Relaxed structures from a DFT study of CH3N(CH3)CH2C(CH2)O adsorbed on Cu(111)

They can include metastable forms and reference structures, such as a clean host or a free molecule. Learned potentials proposed many of the starting structures, and made any amorphous part.

A slab (C5Cu64H10NO), relaxed in rev-vdW-DF2 with the first 32 atoms held:
81
Lattice="10.2041 0 0 -5.102 8.837 0 0 0 25" pbc="T T F"
Cu 1.276 0.736 6
Cu 3.826 0.736 6
Cu 6.378 0.736 6
Cu 8.929 0.736 6
Cu 0 2.946 6
Cu 2.551 2.946 6
Cu 5.102 2.946 6
Cu 7.653 2.946 6
Cu -1.276 5.155 6
Cu 1.275 5.155 6
Cu 3.826 5.155 6
Cu 6.378 5.155 6
Cu -2.551 7.364 6
Cu 0 7.364 6
Cu 2.551 7.364 6
Cu 5.102 7.364 6
Cu 0 0 8.083
Cu 2.551 0 8.083
Cu 5.102 0 8.083
Cu 7.653 0 8.083
Cu -1.276 2.209 8.083
Cu 1.275 2.209 8.083
Cu 3.826 2.209 8.083
Cu 6.378 2.209 8.083
Cu -2.551 4.418 8.083
Cu 0 4.418 8.083
Cu 2.551 4.418 8.083
Cu 5.102 4.418 8.083
Cu -3.827 6.628 8.083
Cu -1.276 6.628 8.083
Cu 1.276 6.628 8.083
Cu 3.826 6.628 8.083
Cu 5.074 1.493 10.132
Cu 7.627 1.489 10.136
Cu -1.309 3.694 10.132
Cu 6.342 3.706 10.13
Cu -2.571 5.904 10.14
Cu 5.077 5.916 10.119
Cu -1.3 8.117 10.128
Cu 1.247 8.118 10.139
Cu 3.8 8.118 10.127
Cu -0.012 1.496 10.215
Cu 2.501 1.502 10.199
Cu 1.222 3.697 10.191
Cu 3.774 3.695 10.156
Cu -0.021 5.893 10.166
Cu 2.515 5.904 10.151
Cu -3.852 8.152 10.169
Cu 3.822 0.748 12.162
Cu 8.854 0.723 12.18
Cu 6.335 0.754 12.21
Cu -0.175 2.958 12.246
Cu 2.523 2.989 12.246
Cu 5.058 2.97 12.195
Cu 7.543 2.953 12.173
Cu -1.322 5.182 12.202
Cu 1.295 5.229 12.239
Cu 3.835 5.208 12.173
Cu 6.336 5.184 12.187
Cu -2.567 7.371 12.169
Cu -0.03 7.396 12.197
Cu 2.521 7.401 12.203
Cu 5.064 7.383 12.168
Cu 1.256 0.744 12.393
O 1.671 3.769 14.05
C -0.705 3.893 14.22
H -0.667 4.994 14.251
C 0.527 3.219 14.369
N 1.415 0.841 14.621
H 3.464 0.327 14.729
H -1.601 3.442 14.652
H 3.127 2.088 14.793
H -3.438 7.592 14.846
H 5.068 8.137 14.803
H -0.533 1.491 15.032
C 2.786 1.1 15.12
C 0.49 1.889 15.102
C -4.13 8.38 15.175
H 2.796 1.062 16.228
H 0.699 2.092 16.176
H -4.143 8.415 16.283

A slab (C5Cu64H10NO), relaxed in rev-vdW-DF2 with the first 32 atoms held:
81
Lattice="10.2041 0 0 -5.102 8.837 0 0 0 25" pbc="T T F"
Cu 1.276 0.736 6
Cu 3.826 0.736 6
Cu 6.378 0.736 6
Cu 8.929 0.736 6
Cu 0 2.946 6
Cu 2.551 2.946 6
Cu 5.102 2.946 6
Cu 7.653 2.946 6
Cu -1.276 5.155 6
Cu 1.275 5.155 6
Cu 3.826 5.155 6
Cu 6.378 5.155 6
Cu -2.551 7.364 6
Cu 0 7.364 6
Cu 2.551 7.364 6
Cu 5.102 7.364 6
Cu 0 0 8.083
Cu 2.551 0 8.083
Cu 5.102 0 8.083
Cu 7.653 0 8.083
Cu -1.276 2.209 8.083
Cu 1.275 2.209 8.083
Cu 3.826 2.209 8.083
Cu 6.378 2.209 8.083
Cu -2.551 4.418 8.083
Cu 0 4.418 8.083
Cu 2.551 4.418 8.083
Cu 5.102 4.418 8.083
Cu -3.827 6.628 8.083
Cu -1.276 6.628 8.083
Cu 1.276 6.628 8.083
Cu 3.826 6.628 8.083
Cu 5.069 1.491 10.129
Cu -1.305 3.699 10.14
Cu 1.254 3.7 10.136
Cu 3.797 3.697 10.129
Cu 6.342 3.694 10.132
Cu -2.581 5.906 10.139
Cu -0.03 5.91 10.14
Cu 5.074 5.915 10.15
Cu -1.299 8.123 10.132
Cu -0.025 1.479 10.161
Cu 2.506 1.483 10.169
Cu 7.635 1.486 10.151
Cu 2.527 5.938 10.19
Cu -3.861 8.125 10.158
Cu 1.275 8.105 10.185
Cu 3.789 8.113 10.192
Cu 3.807 0.756 12.204
Cu 6.312 0.781 12.176
Cu 8.824 0.821 12.201
Cu -0.032 3.007 12.181
Cu 2.527 2.981 12.202
Cu 5.064 2.965 12.209
Cu 7.605 2.989 12.201
Cu 3.795 5.135 12.187
Cu 6.359 5.148 12.2
Cu -1.311 5.176 12.214
Cu 1.228 5.169 12.181
Cu 5.082 7.276 12.188
Cu -2.548 7.366 12.176
Cu -0.047 7.383 12.189
Cu 1.306 0.808 12.257
Cu 2.5 7.372 12.43
O 5.03 8.775 13.561
N 2.613 7.471 14.703
H 0.882 6.256 14.807
H 0.876 8.666 14.827
H 7.515 0.742 14.86
H 2.429 5.365 14.85
H 4.475 6.52 14.883
C 4.848 8.623 14.898
C 1.909 6.27 15.197
C 1.907 8.667 15.207
C 3.994 7.44 15.264
H 0.98 1.403 15.483
C 0.32 0.595 15.801
H 1.875 6.269 16.305
H 1.888 8.669 16.315
H 3.931 7.37 16.368
H 0.14 0.455 16.865

A slab (C5Cu64H10NO), relaxed in rev-vdW-DF2 with the first 32 atoms held:
81
Lattice="10.2041 0 0 -5.102 8.837 0 0 0 25" pbc="T T F"
Cu 1.276 0.736 6
Cu 3.826 0.736 6
Cu 6.378 0.736 6
Cu 8.929 0.736 6
Cu 0 2.946 6
Cu 2.551 2.946 6
Cu 5.102 2.946 6
Cu 7.653 2.946 6
Cu -1.276 5.155 6
Cu 1.275 5.155 6
Cu 3.826 5.155 6
Cu 6.378 5.155 6
Cu -2.551 7.364 6
Cu 0 7.364 6
Cu 2.551 7.364 6
Cu 5.102 7.364 6
Cu 0 0 8.083
Cu 2.551 0 8.083
Cu 5.102 0 8.083
Cu 7.653 0 8.083
Cu -1.276 2.209 8.083
Cu 1.275 2.209 8.083
Cu 3.826 2.209 8.083
Cu 6.378 2.209 8.083
Cu -2.551 4.418 8.083
Cu 0 4.418 8.083
Cu 2.551 4.418 8.083
Cu 5.102 4.418 8.083
Cu -3.827 6.628 8.083
Cu -1.276 6.628 8.083
Cu 1.276 6.628 8.083
Cu 3.826 6.628 8.083
Cu -0.027 1.485 10.133
Cu 7.619 1.484 10.13
Cu -1.313 3.705 10.124
Cu -2.579 5.915 10.122
Cu -3.851 8.112 10.13
Cu -1.303 8.122 10.127
Cu 1.241 8.11 10.128
Cu 3.797 8.111 10.136
Cu 2.517 1.51 10.154
Cu 5.064 1.518 10.173
Cu 1.246 3.703 10.155
Cu 6.318 3.687 10.167
Cu -0.013 5.898 10.163
Cu 2.524 5.88 10.185
Cu 5.052 5.903 10.153
Cu 3.804 3.712 10.256
Cu 6.382 5.195 12.148
Cu 1.221 0.736 12.196
Cu 3.775 0.737 12.178
Cu 6.346 0.733 12.167
Cu 8.877 0.747 12.201
Cu -0.108 2.922 12.155
Cu 2.453 2.907 12.221
Cu 7.62 2.953 12.166
Cu -1.338 5.174 12.188
Cu -2.583 7.389 12.204
Cu -0.052 7.392 12.196
Cu 2.507 7.407 12.163
Cu 5.093 7.425 12.183
Cu 1.17 5.177 12.251
Cu 3.88 5.265 12.325
Cu 5.089 2.945 12.397
O 1.877 4.084 13.915
H 2.656 6.556 14.319
C 3.025 4.462 14.437
C 3.439 5.794 14.424
N 5.129 2.988 14.63
H 5.989 4.936 14.661
H 4.752 0.909 14.829
H 6.477 1.37 14.819
H 7.142 3.597 14.804
H 3.148 2.446 15.034
H 4.32 6.102 14.984
C 3.779 3.34 15.14
C 6.146 3.947 15.11
C 5.478 1.657 15.178
H 3.857 3.581 16.221
H 6.11 4.03 16.215
H 5.482 1.68 16.286

A slab (C5Cu64H10NO), relaxed in rev-vdW-DF2 with the first 32 atoms held:
81
Lattice="10.2041 0 0 -5.102 8.837 0 0 0 25" pbc="T T F"
Cu 1.276 0.736 6
Cu 3.826 0.736 6
Cu 6.378 0.736 6
Cu 8.929 0.736 6
Cu 0 2.946 6
Cu 2.551 2.946 6
Cu 5.102 2.946 6
Cu 7.653 2.946 6
Cu -1.276 5.155 6
Cu 1.275 5.155 6
Cu 3.826 5.155 6
Cu 6.378 5.155 6
Cu -2.551 7.364 6
Cu 0 7.364 6
Cu 2.551 7.364 6
Cu 5.102 7.364 6
Cu 0 0 8.083
Cu 2.551 0 8.083
Cu 5.102 0 8.083
Cu 7.653 0 8.083
Cu -1.276 2.209 8.083
Cu 1.275 2.209 8.083
Cu 3.826 2.209 8.083
Cu 6.378 2.209 8.083
Cu -2.551 4.418 8.083
Cu 0 4.418 8.083
Cu 2.551 4.418 8.083
Cu 5.102 4.418 8.083
Cu -3.827 6.628 8.083
Cu -1.276 6.628 8.083
Cu 1.276 6.628 8.083
Cu 3.826 6.628 8.083
Cu 2.518 1.491 10.129
Cu -1.304 3.7 10.133
Cu 1.246 3.693 10.127
Cu 3.795 3.695 10.133
Cu 6.346 3.7 10.139
Cu -2.583 5.906 10.145
Cu 2.525 5.915 10.148
Cu 5.074 5.905 10.139
Cu -3.852 8.116 10.13
Cu -0.059 1.474 10.181
Cu 5.086 1.484 10.152
Cu 7.637 1.471 10.195
Cu -0.026 5.922 10.166
Cu -1.29 8.112 10.164
Cu 1.245 8.116 10.161
Cu 3.792 8.136 10.187
Cu 1.254 0.75 12.174
Cu 3.758 0.777 12.185
Cu 6.32 0.824 12.216
Cu -0.031 2.979 12.178
Cu 2.513 2.964 12.202
Cu 5.055 2.982 12.201
Cu 7.617 3.002 12.173
Cu 1.238 5.133 12.182
Cu -1.321 5.169 12.206
Cu 3.807 5.153 12.201
Cu 6.342 5.176 12.216
Cu 2.567 7.324 12.187
Cu -2.598 7.381 12.209
Cu 5.097 7.365 12.183
Cu -0.09 7.351 12.264
Cu 8.914 0.773 12.432
O 1.351 8.123 13.617
N 8.803 0.738 14.698
H 0.485 1.699 14.787
H 8.562 2.833 14.82
H -4.555 8.751 14.835
H 7.036 1.902 14.872
H 3.649 7.483 14.852
C 1.625 8.166 14.944
C -0.006 0.798 15.183
C 8.081 1.923 15.207
C 3.085 8.341 15.264
H -0.358 7.825 15.6
C 0.678 8.012 15.883
H 0.018 0.83 16.29
H 8.101 1.943 16.315
H 3.215 8.346 16.363
H 0.931 8.065 16.94

A slab (C5Cu64H10NO), relaxed in rev-vdW-DF2 with the first 32 atoms held:
81
Lattice="10.2041 0 0 -5.102 8.837 0 0 0 25" pbc="T T F"
Cu 1.276 0.736 6
Cu 3.826 0.736 6
Cu 6.378 0.736 6
Cu 8.929 0.736 6
Cu 0 2.946 6
Cu 2.551 2.946 6
Cu 5.102 2.946 6
Cu 7.653 2.946 6
Cu -1.276 5.155 6
Cu 1.275 5.155 6
Cu 3.826 5.155 6
Cu 6.378 5.155 6
Cu -2.551 7.364 6
Cu 0 7.364 6
Cu 2.551 7.364 6
Cu 5.102 7.364 6
Cu 0 0 8.083
Cu 2.551 0 8.083
Cu 5.102 0 8.083
Cu 7.653 0 8.083
Cu -1.276 2.209 8.083
Cu 1.275 2.209 8.083
Cu 3.826 2.209 8.083
Cu 6.378 2.209 8.083
Cu -2.551 4.418 8.083
Cu 0 4.418 8.083
Cu 2.551 4.418 8.083
Cu 5.102 4.418 8.083
Cu -3.827 6.628 8.083
Cu -1.276 6.628 8.083
Cu 1.276 6.628 8.083
Cu 3.826 6.628 8.083
Cu -0.04 1.489 10.146
Cu 2.52 1.492 10.13
Cu -1.31 3.692 10.143
Cu 1.251 3.7 10.131
Cu 3.797 3.702 10.125
Cu 6.348 3.686 10.138
Cu -2.586 5.905 10.131
Cu -0.029 5.908 10.134
Cu -1.312 8.12 10.13
Cu 5.075 1.481 10.151
Cu 7.623 1.472 10.165
Cu 2.52 5.939 10.165
Cu 5.065 5.935 10.167
Cu -3.887 8.105 10.175
Cu 1.255 8.115 10.158
Cu 3.806 8.133 10.252
Cu 6.268 0.736 12.204
Cu 1.269 0.764 12.173
Cu 3.766 0.752 12.205
Cu 0.002 3.016 12.178
Cu 2.515 2.964 12.203
Cu 5.046 2.961 12.194
Cu 7.61 2.973 12.202
Cu 3.779 5.144 12.16
Cu 6.349 5.144 12.166
Cu -1.321 5.174 12.193
Cu 1.229 5.172 12.194
Cu -2.58 7.376 12.172
Cu -0.085 7.355 12.175
Cu 8.949 0.867 12.268
Cu 2.481 7.362 12.268
Cu 5.085 7.352 12.397
O 2.289 8.377 14.089
C 8.376 1.702 14.259
H 7.385 2.178 14.286
C 8.405 0.298 14.404
N 4.988 7.236 14.622
H -1.011 2.287 14.685
H 4.476 5.188 14.736
H 6.711 6.028 14.824
H 3.084 6.316 14.819
H -3.17 7.783 14.776
H 0.241 0.425 15.024
C 4.119 6.15 15.133
C 4.512 8.547 15.113
C -3.855 7.012 15.157
H 4.164 6.122 16.241
H 4.258 8.459 16.193
H -3.864 7.039 16.265
